Relaxed surfaces of In2BiP (I-42d)

Miller indices refer to the conventional cell with roughly a = 6.4 Å, c = 12.6 Å. A slab's termination, or an adsorbate's site, needn't be the most stable one. Unless it was free, the lattice is the bulk crystal's, which may come from another functional.

A (100) slab (8 Bi, 16 In and 8 P atoms), relaxed in r2SCAN+rVV10:
32
Lattice="6.3162 0 0 0 12.4348 0 0 0 27.0924" pbc="T T F"
In 2.864 11.799 7.342
Bi 3.645 2.521 8.504
Bi 5.845 0.354 8.584
P 0.115 6.076 8.752
In 4.669 7.716 8.988
P 2.934 9.419 8.952
In 5.086 4.369 10.251
In 1.479 7.665 10.305
In 1.651 1.503 10.469
In 4.468 11.009 10.457
P 0.115 2.988 11.942
Bi 3.281 6.04 11.896
Bi 6.252 9.372 12.046
P 3.073 12.432 12.046
In 4.785 1.497 13.261
In 1.313 4.636 13.473
In 1.845 10.854 13.62
In 4.689 7.715 13.831
Bi 3.222 3.154 15.046
P 0.085 6.214 15.046
P 3.043 9.205 15.15
Bi 6.193 12.258 15.197
In 5.006 4.792 16.635
In 1.507 7.72 16.624
In 1.679 1.448 16.787
In 4.388 10.586 16.841
In 4.806 1.499 18.104
P 0.224 3.201 18.14
P 3.043 12.293 18.34
Bi 3.629 6.572 18.508
Bi 5.83 8.739 18.589
In 0.294 5.582 19.751

A (101) slab (12 Bi, 24 In and 12 P atoms), relaxed in r2SCAN+rVV10 with the first 26 atoms held:
48
Lattice="6.3162 0 0 0 13.947 0 0 0 31.3541" pbc="T T F"
P 0 1.341 11.454
P 3.158 8.315 11.454
In 1.579 6.337 11.916
In 4.737 13.31 11.916
Bi 3.158 4.113 12.861
Bi 0 11.087 12.861
In 1.308 2.012 13.565
In 4.466 8.986 13.565
Bi 0 6.885 14.269
Bi 3.158 13.858 14.269
In 4.737 4.661 15.215
In 1.579 11.635 15.215
P 0 2.683 15.677
P 3.158 9.656 15.677
In 5.008 0.582 16.381
In 1.85 7.555 16.381
P 3.158 5.454 17.085
P 0 12.428 17.085
In 1.579 3.476 17.547
In 4.737 10.45 17.547
Bi 3.158 1.253 18.493
Bi 0 8.226 18.493
In 4.466 6.125 19.197
In 1.308 13.099 19.197
Bi 0 4.024 19.901
Bi 3.158 10.998 19.901
Bi 5.823 0.578 7.293
In 0.599 4.043 7.724
Bi 3.638 2.509 8.261
Bi 0.18 9.637 8.263
In 4.967 12.086 8.543
In 1.585 0.681 9.479
In 5.124 7.739 9.932
P 0.037 5.508 10.021
P 3.027 12.523 10.106
In 4.942 3.399 10.72
In 1.746 10.347 10.662
In 4.681 1.859 20.876
In 1.597 8.741 20.867
P 6.202 13.8 21.265
P 3.293 6.814 21.426
In 2.246 4.494 21.653
In 4.994 11.665 22.045
In 1.946 0.325 22.708
P 3.256 2.51 22.91
P 0.569 10.044 22.881
In 4.487 8.594 23.551
Bi 2.512 11.655 23.962

A (112) slab (6 Bi, 12 In and 6 P atoms), relaxed in r2SCAN+rVV10 with the first 12 atoms held:
24
Lattice="7.6553 0 0 0 8.9325 0 0 0 25.3421" pbc="T T F"
In 1.293 2.425 10.857
In 5.121 8.741 10.857
In 4.897 4.658 11.169
In 1.07 6.508 11.169
Bi 2.444 0 11.92
Bi 6.272 2.233 11.92
P 2.444 4.466 11.92
P 6.272 6.699 11.92
In 2.515 4.275 14.485
In 6.343 6.891 14.485
In 2.292 0.192 14.796
In 6.119 2.042 14.796
In 3.835 6.674 8.142
In 0.136 0.092 8.233
In 3.668 2.159 8.237
Bi 0.962 6.282 8.178
P 1.144 2.418 8.266
Bi 5.564 4.368 8.284
P 5.122 8.925 8.276
P 3.647 2.235 15.59
P 7.509 8.909 15.585
Bi 7.506 4.49 15.68
Bi 3.663 6.681 15.757
In 0.96 6.934 17.046

A (116) slab (12 Bi, 24 In and 12 P atoms), relaxed in r2SCAN+rVV10 with the first 16 atoms held:
48
Lattice="8.9325 0 0 0 14.771 0 0 0 24.4103" pbc="T T F"
Bi 0 6.668 10.99
P 4.466 6.668 10.99
Bi 2.233 14.054 10.99
P 6.699 14.054 10.99
In 2.042 2.137 11.379
In 0.192 9.522 11.379
In 6.891 1.789 11.54
In 4.275 9.174 11.54
P 0 2.617 12.87
Bi 4.466 2.617 12.87
P 2.233 10.003 12.87
Bi 6.699 10.003 12.87
In 4.658 5.471 13.259
In 6.508 12.856 13.259
In 8.741 5.123 13.42
In 2.425 12.509 13.42
Bi 1.133 7.163 6.936
Bi 1.1 14.549 6.936
P 7.386 7.368 7.183
P 3.779 14.753 7.183
In 0.264 2.297 8.025
In 1.969 9.682 8.025
In 4.204 2.189 8.237
In 6.962 9.575 8.237
Bi 6.717 3.373 9.031
Bi 4.449 10.759 9.031
P 2.224 3.482 9.151
P 0.009 10.868 9.151
In 6.574 6.335 9.449
In 4.592 13.72 9.449
In 2.353 6.068 9.52
In 8.812 13.454 9.52
P 6.706 5.957 14.703
Bi 2.166 6.11 14.693
P 4.46 13.343 14.703
Bi 0.068 13.495 14.693
In 0.257 1.593 15.254
In 1.976 8.979 15.254
In 4.475 1.068 15.45
In 6.691 8.453 15.45
In 3.106 4.059 16.441
In 5.923 4.187 16.406
In 8.06 11.444 16.441
In 5.243 11.573 16.406
P 2.323 1.712 16.716
P 8.843 9.098 16.716
Bi 6.929 1.611 17.058
Bi 4.237 8.996 17.058

A (310) slab (12 Bi, 24 In and 12 P atoms), relaxed in r2SCAN+rVV10 with the first 19 atoms held:
48
Lattice="11.764 0 0 -5.1921 10.5562 0 0 0 26.1871" pbc="T T F"
In 10.115 2.858 10.968
Bi 4.982 4.222 11.225
P -3.497 9.501 11.225
In 1.491 8.226 11.482
In 2.246 4.094 12.138
P 5.882 0 12.223
Bi -2.596 5.278 12.223
In 5.969 9.101 12.309
In -1.754 10.247 12.965
Bi 10.068 1.056 13.222
P 1.59 6.334 13.222
In 6.578 5.06 13.479
In 7.333 0.928 14.135
Bi 2.491 2.111 14.221
P 5.777 7.389 14.221
In -0.709 5.934 14.306
In 3.332 7.08 14.962
P 6.677 3.167 15.219
Bi -1.801 8.445 15.219
Bi 6.973 9.589 7.3
P 3.535 4.463 7.532
In 9.221 4.872 7.729
Bi 4.132 1.839 7.89
P 7.353 7.009 8.167
In 9.8 0.083 8.677
In 1.433 5.063 8.814
In 5.12 5.968 8.925
Bi 0.04 7.634 8.97
P 8.45 2.205 9.121
In 1.787 0.795 9.37
In -2.682 7.33 10.124
In 6.056 1.684 10.161
P 0.77 3.056 10.267
Bi 4.061 8.327 10.292
In -0.189 2.042 15.428
In 7.155 8.24 16.163
In 4.372 2.983 16.293
Bi 2.848 9.657 16.308
P -0.903 4.359 16.393
In 8.294 4.518 16.627
In 0.102 9.722 16.994
P 11.647 0.048 17.164
Bi 3.721 5.536 17.501
In 2.209 0.551 17.62
In 0.499 6.41 17.684
P 4.433 1.2 18.28
Bi 6.612 6.267 18.314
In 4.744 9.125 18.843

A (100) slab (8 Bi, 16 In and 8 P atoms), relaxed in r2SCAN+rVV10 with the first 12 atoms held:
32
Lattice="6.3162 0 0 0 12.4348 0 0 0 26.8215" pbc="T T F"
Bi 0 0 11.967
Bi 3.158 3.109 11.967
P 0 6.217 11.967
P 3.158 9.326 11.967
In 1.579 7.772 13.275
In 5.008 4.663 13.546
In 4.466 10.88 13.546
In 1.579 1.554 13.817
P 3.158 0 15.125
P 0 3.109 15.125
Bi 3.158 6.217 15.125
Bi 0 9.326 15.125
In 1.579 1.554 6.849
In 4.774 4.611 8.414
In 4.7 10.932 8.414
Bi 2.862 6.598 8.544
Bi 0.296 8.946 8.544
P 2.975 0.143 8.851
P 0.184 2.966 8.851
In 4.737 1.554 10.184
In 1.434 4.772 10.398
In 1.724 10.772 10.398
In 4.737 7.772 10.612
In 4.737 1.554 16.575
In 1.371 4.519 16.787
In 1.787 11.024 16.787
In 4.737 7.772 16.96
P 6.18 6.082 18.318
In 1.579 7.772 18.326
P 3.295 9.462 18.318
Bi 0.452 0.523 18.491
Bi 2.706 2.585 18.491
